Relaxed surfaces of KNiH2C6O7 (P21/c)

Miller indices refer to the conventional cell with roughly a = 8.3 Å, b = 10.8 Å, c = 9.2 Å, beta = 118.7°. A slab's termination, or an adsorbate's site, needn't be the most stable one. Unless it was free, the lattice is the bulk crystal's, which may come from another functional.

A (010) slab (24 C, 8 H, 4 K, 4 Ni and 28 O atoms, net moment 8 μB), relaxed in r2SCAN:
68
Lattice="8.3176 0 0 3.8354 8.0142 0 0 0 26.2853" pbc="T T F"
O 8.844 4.381 8.038
O 7.896 1.425 8.306
H 2.051 3.75 8.388
K 11.429 6.918 8.545
O 2.904 3.464 8.817
C 8.506 4.972 9.08
C 8.047 2.195 9.249
O 4.458 0.874 9.462
H 2.99 4.085 9.56
O 9.185 5.914 9.596
Ni 2.611 1.591 9.709
C 6.966 3.145 9.724
C 7.253 4.514 9.777
O 9.078 2.263 10.024
C 5.473 1.174 10.136
O 5.933 7.676 10.054
C 5.797 2.634 10.288
C 6.384 5.383 10.448
O 6.267 0.348 10.668
C 6.661 6.855 10.683
C 4.945 3.495 10.984
C 5.22 4.864 11.022
O 3.066 5.73 11.074
O 2.977 2.171 11.549
Ni 9.506 6.536 11.455
O 7.515 7.159 11.56
H 9.257 3.93 11.657
C 4.205 5.784 11.653
C 3.877 2.978 11.92
O 9.028 4.629 12.29
K 8.65 1.045 12.406
O 4.54 6.506 12.599
H 3.354 0.362 13.145
O 3.982 3.392 13.097
H 9.43 4.369 13.14
O 10.059 7.399 13.188
O 6.781 2.499 13.686
K 6.409 5.052 13.879
O 2.951 0.622 13.995
C 9.954 6.985 14.366
C 6.446 1.777 14.633
H 7.016 7.937 14.628
O 9.756 3.152 14.726
O 9.054 6.178 14.737
Ni 3.429 2.529 14.83
O 5.307 1.723 15.211
C 7.461 0.857 15.264
C 11.022 7.502 15.301
C 8.902 2.847 15.603
O 4.026 4.355 15.617
C 8.625 1.376 15.838
C 3.555 6.642 15.997
C 3.232 5.181 16.149
O 8.174 3.669 16.231
O 6.837 6.271 16.261
C 1.176 0.507 16.508
Ni 8.687 5.598 16.576
C 4.725 7.152 16.562
H 5.231 0.078 16.726
O 3.108 1.907 16.69
O 10.534 4.881 16.823
C 5.806 6.203 17.037
C 2.43 0.965 17.205
O 8.98 7.471 17.469
K 5.352 2.911 17.74
H 8.127 7.757 17.897
O 5.654 5.432 17.979
O 2.767 0.374 18.247

A (011) slab (48 C, 16 H, 8 K, 8 Ni and 56 O atoms, net moment 16 μB), relaxed in r2SCAN:
136
Lattice="8.3176 0 0 3.8354 13.3674 0 0 0 28.5923" pbc="T T F"
O 7.638 11.784 7.754
O 5.978 9.139 7.875
O 8.429 2.152 8.049
O 4.146 10.416 7.954
K 5.454 13.328 7.968
C 5.235 9.915 8.457
Ni 10.806 10.662 8.839
C 7.846 11.186 8.8
C 7.729 2.317 9.039
K 7.858 7.776 9.11
O 8.901 10.504 9.121
O 5.176 3.854 9.166
O 5.755 5.997 9.201
O 6.761 1.524 9.394
C 5.955 4.798 9.486
H 10.828 13.266 9.509
C 5.626 10.458 9.816
O 11.123 12.365 9.83
H 4.015 6.202 9.899
C 6.833 11.156 9.932
Ni 4.956 2.104 10.012
C 8.037 3.418 10.035
O 4.452 0.204 10.155
O 3.076 2.751 10.24
O 2.73 9.323 10.232
C 7.184 4.494 10.3
H 3.114 5.041 10.3
O 1.579 1.061 10.363
C 1.924 2.251 10.436
O 3.207 6.002 10.421
H 10.738 12.275 10.72
C 9.217 3.306 10.772
C 4.822 10.323 10.95
C 3.711 9.31 11.04
C 7.175 11.796 11.13
C 8.317 12.762 11.112
C 7.489 5.391 11.326
O 6.796 7.649 11.574
C 6.488 6.454 11.704
C 9.508 4.195 11.813
H 9.278 9.795 11.774
O 5.316 2.599 11.962
O 3.853 8.487 11.966
O 9.218 12.757 12
H 4.894 3.461 12.112
C 8.652 5.259 12.085
C 5.157 10.981 12.133
O 5.421 5.974 12.21
C 6.336 11.714 12.241
K 8.07 0.887 12.388
Ni 3.481 6.553 12.452
H 4.952 2.014 12.661
O 9.035 9.795 12.711
C 2.303 3.819 12.753
O 11.358 11.482 12.905
O 9.889 7.067 12.983
O 3.22 4.628 13.068
H 9.428 8.968 13.054
O 2.208 2.646 13.191
C 8.929 6.27 13.167
C 4.165 10.996 13.265
C 6.632 12.414 13.549
Ni 9.504 11.624 13.672
O 5.879 13.365 13.873
K 6.364 8.681 13.969
O 7.645 2.745 14.199
O 8.146 6.291 14.154
O 4.575 1.399 14.33
O 7.578 11.969 14.262
O 4.007 7.077 14.438
O 4.508 10.623 14.393
K 5.789 4.686 14.624
O 6.274 0.002 14.72
Ni 2.649 1.743 14.921
C 5.521 0.953 15.043
C 7.988 2.371 15.327
C 3.224 7.098 15.425
O 9.945 10.722 15.401
H 2.725 4.4 15.538
O 8.933 8.739 15.524
O 2.264 6.301 15.61
O 0.795 1.885 15.687
C 9.851 9.549 15.839
O 3.118 3.572 15.881
H 7.201 11.354 15.931
Ni 8.672 6.815 16.141
K 4.083 12.48 16.204
C 5.817 1.653 16.351
O 6.732 7.394 16.382
C 6.996 2.387 16.459
C 3.501 8.109 16.508
H 7.259 9.907 16.48
O 2.935 0.61 16.592
O 8.3 4.88 16.626
O 6.837 10.768 16.631
H 2.876 3.573 16.819
C 2.645 9.173 16.78
C 5.665 6.913 16.888
O 5.357 5.718 17.018
C 4.664 7.976 17.266
C 3.836 0.605 17.481
C 4.978 1.571 17.462
C 7.331 3.044 17.642
C 8.442 4.058 17.553
C 2.936 10.061 17.82
H 1.415 1.092 17.872
O 8.946 7.365 18.171
C 10.229 11.116 18.156
O 10.574 12.307 18.229
H 9.039 8.326 18.292
C 4.969 8.874 18.293
O 9.423 4.045 18.361
O 9.077 10.616 18.352
O 7.701 13.163 18.438
C 4.116 9.949 18.557
Ni 7.197 11.263 18.58
C 5.32 2.212 18.66
H 8.138 7.166 18.693
O 1.03 1.002 18.762
C 6.527 2.909 18.777
H 1.325 0.101 19.083
C 6.198 8.57 19.106
O 5.392 11.843 19.199
O 6.398 7.37 19.391
O 6.977 9.513 19.427
O 3.252 2.863 19.471
K 4.295 5.592 19.482
C 4.424 11.05 19.553
C 4.307 2.182 19.793
Ni 1.347 2.705 19.753
C 6.918 3.452 20.136
O 3.724 11.216 20.543
K 6.699 0.039 20.625
O 8.007 2.951 20.639
O 6.175 4.228 20.717
O 4.515 1.584 20.838

A (100) slab (48 C, 16 H, 8 K, 8 Ni and 56 O atoms, net moment 16 μB), relaxed in r2SCAN:
136
Lattice="9.1824 0 0 0 10.6987 0 0 0 31.6732" pbc="T T F"
H 7.291 1.391 7.904
O 8.189 1.74 7.864
O 3.598 3.609 7.864
H 2.699 3.958 7.904
H 3.512 2.625 8.09
H 8.104 2.725 8.09
O 3.592 1.247 8.888
O 8.183 4.103 8.888
Ni 0.03 1.159 9.464
Ni 4.621 4.19 9.464
C 4.485 1.412 9.734
C 9.077 3.937 9.734
O 6.785 6.676 9.677
O 2.194 9.372 9.677
O 5.305 2.403 9.756
O 0.714 2.947 9.756
O 7.569 0.612 10.351
O 2.977 4.737 10.351
C 6.816 5.74 10.463
C 2.225 10.308 10.463
O 1.247 0.409 10.752
O 5.838 4.941 10.752
C 4.589 0.508 10.923
C 9.18 4.841 10.923
C 6.998 1.227 11.325
C 2.407 4.122 11.325
C 8.04 5.536 11.333
C 3.448 10.512 11.333
K 3.776 7.235 11.36
K 8.367 8.813 11.36
C 5.703 0.591 11.774
C 1.112 4.758 11.774
O 7.466 2.182 11.955
O 2.875 3.167 11.955
O 6.179 7.596 12.535
O 1.588 8.452 12.535
C 8.001 6.067 12.619
C 3.41 9.981 12.619
C 5.652 0.069 13.072
K 0.687 1.893 13.131
K 5.278 3.457 13.131
C 1.061 5.28 13.072
C 6.698 6.639 13.118
C 2.107 9.409 13.118
C 9.093 5.96 13.478
C 4.502 10.088 13.478
O 3.304 5.627 13.782
O 7.896 10.421 13.782
C 6.806 0.298 14.026
C 2.215 5.051 14.026
O 6.222 5.972 14.102
O 1.631 10.076 14.102
O 8.667 7.957 14.552
O 4.076 8.091 14.552
C 9.04 6.774 14.738
C 4.449 9.274 14.738
H 2.932 1.132 14.955
O 6.606 1.096 14.988
O 3.637 1.796 15.032
O 8.228 3.554 15.032
H 7.524 4.217 14.955
O 2.015 4.254 14.988
H 3.199 2.616 15.329
H 7.79 2.733 15.329
Ni 4.611 6.316 15.286
Ni 0.02 9.732 15.286
O 0.358 0.946 15.813
O 4.95 4.403 15.813
O 0.173 6.296 15.86
O 4.764 9.752 15.86
H 6.514 7.965 16.344
H 1.923 8.083 16.344
Ni 5.103 0.966 16.387
Ni 0.511 4.383 16.387
O 6.077 7.145 16.641
O 1.485 8.903 16.641
O 3.107 6.445 16.685
H 6.781 6.482 16.718
H 2.19 9.566 16.718
O 7.698 9.603 16.685
C 0.674 1.425 16.935
C 5.265 3.925 16.935
O 1.046 2.608 17.121
O 5.637 2.742 17.121
O 3.492 0.623 17.571
O 8.083 4.726 17.571
C 2.908 5.648 17.647
C 7.499 10.4 17.647
O 6.409 0.277 17.891
O 1.818 5.072 17.891
C 0.62 0.611 18.195
C 5.212 4.738 18.195
K 9.027 7.242 18.542
K 4.436 8.806 18.542
C 3.015 1.289 18.555
C 7.606 4.06 18.555
C 4.062 5.418 18.601
C 8.653 10.63 18.601
C 1.713 0.718 19.055
O 3.535 2.247 19.138
O 8.126 3.102 19.138
C 6.304 4.631 19.055
O 2.248 7.531 19.718
O 6.839 8.517 19.718
C 4.01 5.94 19.899
C 8.602 10.108 19.899
C 1.674 0.187 20.34
K 5.938 1.885 20.313
K 1.346 3.464 20.313
C 6.265 5.163 20.34
C 2.715 6.576 20.348
C 7.307 9.472 20.348
C 5.125 5.858 20.75
C 0.533 10.19 20.75
O 8.467 5.758 20.921
O 3.876 10.29 20.921
C 2.897 0.391 21.21
C 7.489 4.959 21.21
O 2.145 5.962 21.322
O 6.736 10.086 21.322
C 5.228 6.761 21.939
O 4.408 7.752 21.917
O 9 8.296 21.917
C 0.637 9.287 21.939
O 2.929 1.327 21.996
O 7.52 4.022 21.996
Ni 0.501 6.509 22.209
Ni 5.092 9.539 22.209
O 6.121 6.596 22.785
O 1.53 9.452 22.785
H 6.201 7.974 23.583
H 1.61 8.074 23.583
H 2.423 6.741 23.769
O 1.524 7.089 23.809
O 6.116 8.959 23.809
H 7.014 9.307 23.769

A (11-1) slab (48 C, 16 H, 8 K, 8 Ni and 56 O atoms, net moment 16 μB), relaxed in r2SCAN with the first 64 atoms held:
136
Lattice="8.8847 0 0 -3.5906 13.0672 0 0 0 29.5832" pbc="T T F"
C 7.521 4.287 12.068
C 3.628 9.988 12.069
C -0.163 10.231 12.128
C 4.598 8.854 12.225
C 2.278 9.713 12.294
O -2.736 11.82 12.346
O 5.383 5.277 12.359
C 6.075 4.229 12.501
O 1.114 7.652 12.47
H 1.788 0.498 12.574
O 1.812 1.47 12.669
C 0.981 4.367 12.709
Ni 3.726 2.407 12.815
O 5.674 8.982 12.871
O 5.671 3.161 13.028
C -0.369 4.25 13.044
C 1.891 8.447 13.013
O -0.567 10.099 13.311
H 1.339 1.658 13.494
K 7.331 0.787 13.652
C 1.951 4.606 13.828
K -1.093 7.198 13.827
O 3.027 3.956 13.928
H 4.449 6.086 13.923
Ni -2.512 10.556 13.948
O 2.397 8.378 14.183
C -0.756 4.005 14.479
O 1.534 12.733 14.541
O 3.841 1.524 14.64
O 1.588 5.512 14.617
H 4.899 7.346 14.7
O 4.425 6.507 14.804
O 4.459 11.012 14.779
O -0.25 2.928 14.943
H 3.986 10.173 14.884
O 7.351 4.786 15.042
O -1.588 12.007 14.967
C 4.346 0.447 15.104
O -2.397 9.141 15.4
Ni 2.512 6.963 15.635
O 0.563 0.496 15.655
H 4.435 11.433 15.66
K 1.093 10.321 15.756
C -1.951 12.913 15.755
K 5.144 3.665 15.931
H 2.252 2.794 16.089
O 0.567 7.42 16.272
C 3.96 0.202 16.539
O 6.804 1.29 16.555
C -1.891 9.072 16.57
O 3.21 8.537 16.712
Ni -0.135 2.045 16.768
C 2.61 0.084 16.874
O 1.778 2.982 16.914
H 1.802 3.954 17.009
C 6.4 0.223 17.082
O -1.114 9.867 17.113
O 2.736 5.699 17.237
O 3.501 12.242 17.224
C 6.607 7.806 17.29
C 4.287 8.665 17.358
C 4.954 0.164 17.515
C 0.163 7.288 17.455
C 5.257 7.531 17.515
H 0.603 11.279 7.843
O 1.417 4.668 8.271
O 7.349 3.529 8.671
O 0.532 11.755 8.674
K 0.698 2.178 8.769
O 0.105 6.403 8.87
C 0.655 5.261 9.04
H 1.901 12.756 9.008
O 6.239 0.352 9.133
C 6.943 4.306 9.539
O 5.837 4.931 9.492
H -1.213 6.978 9.814
K 1.996 7.872 9.81
Ni -0.959 11.434 9.757
O -2.9 11.463 10.133
C 6.969 0.179 10.217
C 0.346 4.69 10.414
O -1.968 7.346 10.358
O 7.926 0.883 10.484
O 3.262 5.681 10.529
C -1.002 4.477 10.732
Ni 5.202 6.267 10.688
H -1.716 8.217 10.7
O -0.466 12.873 10.94
C 2.815 4.59 10.988
O -0.846 9.972 11.092
C 3.021 12.069 11.062
O 3.486 3.548 11.153
C 5.507 11.518 11.297
C 0.722 13.001 11.346
C 1.352 4.549 11.372
C 1.675 11.833 11.36
C 4.027 11.185 11.464
O 4.274 7.844 11.552
O 4.773 0.969 11.867
C 1.285 10.622 11.926
O 7.702 3.483 17.717
C -1.285 6.897 17.657
O 4.611 9.675 18.031
C 4.857 6.334 18.119
C -0.722 4.518 18.237
C 7.21 5.685 18.223
C -1.352 12.97 18.211
C 3.377 6.001 18.286
O 0.104 0.904 18.43
C 5.863 5.45 18.521
O 0.846 7.547 18.492
O 0.466 4.646 18.643
C -2.815 12.929 18.595
H 1.716 9.302 18.883
Ni 3.682 11.251 18.895
C 1.002 13.042 18.851
O 4.549 3.569 19.099
O 5.623 11.838 19.054
O 1.968 10.173 19.225
C -0.346 12.829 19.17
C 5.507 4.273 19.366
O 2.9 6.056 19.45
Ni 0.959 6.085 19.826
K -1.996 9.647 19.773
H 1.213 10.541 19.77
C 5.532 0.146 20.044
O 3.048 12.588 20.092
O 6.236 4.1 20.45
C -0.655 12.258 20.544
H 6.984 4.763 20.575
O -0.105 11.116 20.713
K 2.893 2.274 20.814
O 5.126 0.923 20.912
O -0.532 5.764 20.909
O -1.417 12.851 21.312
H -0.603 6.24 21.741

A (10-2) slab (72 C, 24 H, 12 K, 12 Ni and 84 O atoms, net moment 24 μB), relaxed in r2SCAN:
204
Lattice="10.6987 0 0 0 14.5576 0 0 0 31.0651" pbc="T T F"
K 2.364 4.663 7.805
O 5.698 5.722 7.803
K 2.986 11.942 7.805
O 10.35 13.001 7.803
O 2.098 0.357 7.893
O 3.251 7.635 7.893
O 0.951 2.294 8.129
O 4.398 9.573 8.129
C 1.325 1.113 8.483
C 4.024 8.392 8.483
H 8.937 3.677 8.767
H 7.111 10.955 8.767
H 10.426 3.053 8.865
C 5.166 5.616 8.893
H 5.622 10.332 8.865
C 0.184 12.894 8.893
O 9.723 3.646 9.319
O 4.463 4.584 9.278
O 6.325 10.925 9.319
O 0.886 11.863 9.278
C 0.698 0.669 9.792
C 4.651 7.948 9.792
C 5.268 6.702 9.94
C 0.081 13.981 9.94
O 2.729 2.645 10.441
O 2.621 9.924 10.441
C 0.652 1.605 10.832
C 1.531 2.829 10.755
C 4.697 8.884 10.832
C 3.818 10.108 10.755
Ni 4.364 3.638 10.986
Ni 0.985 10.917 10.986
O 1.07 3.974 11.061
O 8.107 5.435 11.11
C 5.998 6.428 11.099
O 4.279 11.253 11.061
O 7.941 12.714 11.11
C 10.05 13.707 11.099
Ni 9.868 4.465 11.206
C 6.867 5.193 11.17
Ni 6.18 11.744 11.206
C 9.181 12.472 11.17
O 6.366 4.041 11.261
O 9.682 11.32 11.261
K 7.091 1.066 11.61
K 8.957 8.345 11.61
C 10.598 1.34 11.979
C 5.45 8.619 11.979
C 9.975 0.095 12.122
C 6.073 7.374 12.122
O 4.776 2.271 12.412
H 2.584 4.79 12.395
O 3.554 4.882 12.359
O 10.321 6.035 12.41
O 0.574 9.55 12.412
H 2.766 12.069 12.395
O 1.795 12.161 12.359
O 5.727 13.314 12.41
O 3.189 0.652 12.552
O 2.16 7.93 12.552
O 9.547 3.301 12.795
O 6.501 10.58 12.795
C 4.138 1.299 12.978
C 1.211 8.578 12.978
C 10.361 2.357 13.065
C 5.687 9.636 13.065
H 3.879 4.672 13.249
H 1.471 11.95 13.249
C 6.711 7.031 13.446
C 9.337 14.309 13.446
C 0.246 5.892 13.497
C 5.103 13.171 13.497
H 6.581 3.385 13.612
H 9.467 10.664 13.612
O 1.013 4.934 13.772
O 4.336 12.213 13.772
O 8.375 0.422 13.857
O 7.673 7.701 13.857
H 8.067 3.641 13.959
O 6.112 6.08 14.041
H 7.981 10.919 13.959
O 9.936 13.359 14.041
O 0.197 2.183 14.184
O 5.152 9.462 14.184
C 4.74 0.951 14.318
C 0.61 8.23 14.318
O 7.189 3.486 14.361
O 8.859 10.764 14.361
C 0.084 6.96 14.541
C 5.266 14.239 14.541
K 3.534 7.138 14.76
K 1.815 14.417 14.76
O 2.756 2.902 14.873
O 2.593 10.181 14.873
C 3.958 3.153 15.119
C 1.391 10.432 15.119
O 4.442 4.322 15.188
O 0.907 11.601 15.188
C 4.798 1.926 15.314
C 0.551 9.205 15.314
Ni 0.994 3.709 15.401
Ni 4.355 10.988 15.401
Ni 6.343 4.91 15.664
Ni 9.705 12.188 15.664
C 10.147 6.693 15.751
C 5.901 13.971 15.751
O 9.792 4.297 15.877
C 9.308 5.466 15.946
O 6.256 11.576 15.877
C 6.74 12.744 15.946
O 8.105 5.717 16.192
O 7.943 12.996 16.192
K 8.883 1.481 16.305
K 7.165 8.759 16.305
C 5.433 1.659 16.524
C 10.615 8.937 16.524
C 5.959 0.389 16.747
O 1.84 5.133 16.704
C 10.089 7.668 16.747
O 3.51 12.412 16.704
O 5.546 6.436 16.881
O 10.502 13.714 16.881
O 0.762 2.539 17.024
O 4.587 9.818 17.024
H 2.717 4.978 17.106
H 2.632 12.257 17.106
O 2.324 0.918 17.208
O 3.025 8.196 17.208
O 6.362 3.685 17.293
O 9.686 10.964 17.293
H 1.232 5.234 17.453
H 4.118 12.512 17.453
C 1.362 1.588 17.619
C 5.595 2.727 17.568
C 3.987 8.867 17.619
C 10.453 10.006 17.568
H 9.228 3.947 17.816
H 6.82 11.226 17.816
C 5.012 6.262 18
C 0.338 13.541 18
C 6.561 0.041 18.087
C 9.487 7.32 18.087
O 4.198 5.318 18.27
O 1.152 12.596 18.27
O 7.51 0.688 18.514
O 8.538 7.967 18.514
O 4.972 2.584 18.655
O 8.904 3.737 18.706
H 7.933 3.828 18.67
O 10.125 6.348 18.653
O 0.378 9.863 18.655
O 7.144 11.016 18.706
H 8.115 11.107 18.67
O 5.923 13.627 18.653
C 0.724 1.245 18.943
C 4.626 8.524 18.943
C 0.1 0 19.086
C 5.249 7.279 19.086
K 3.607 0.274 19.455
K 1.742 7.553 19.455
O 1.016 4.578 19.804
O 4.333 11.857 19.804
C 1.518 3.426 19.896
Ni 4.519 4.154 19.859
C 3.831 10.704 19.896
Ni 0.83 11.432 19.859
C 0.649 2.191 19.966
O 2.758 3.184 19.955
O 6.42 4.645 20.004
C 4.701 9.47 19.966
O 2.591 10.463 19.955
O 9.628 11.923 20.004
Ni 9.714 4.981 20.079
Ni 6.334 12.259 20.079
C 6.001 7.014 20.234
C 10.047 14.293 20.234
C 6.881 5.79 20.31
C 9.167 13.069 20.31
O 8.078 5.973 20.624
O 7.97 13.252 20.624
C 10.618 1.917 21.125
C 5.43 9.196 21.125
C 10.001 0.671 21.273
C 6.047 7.95 21.273
O 4.374 4.973 21.747
O 0.975 12.251 21.747
O 9.813 4.035 21.787
O 6.235 11.314 21.787
C 10.515 3.003 22.172
H 5.077 5.566 22.2
C 5.533 10.282 22.172
H 0.273 12.844 22.2
H 3.588 4.942 22.298
H 1.762 12.221 22.298
C 9.373 0.227 22.582
C 6.675 7.505 22.582
O 6.301 6.325 22.936
O 9.747 13.604 22.936
O 8.6 0.983 23.172
O 7.448 8.262 23.172
O 0.349 2.897 23.262
K 7.713 3.955 23.26
O 5 10.176 23.262
K 8.335 11.234 23.26
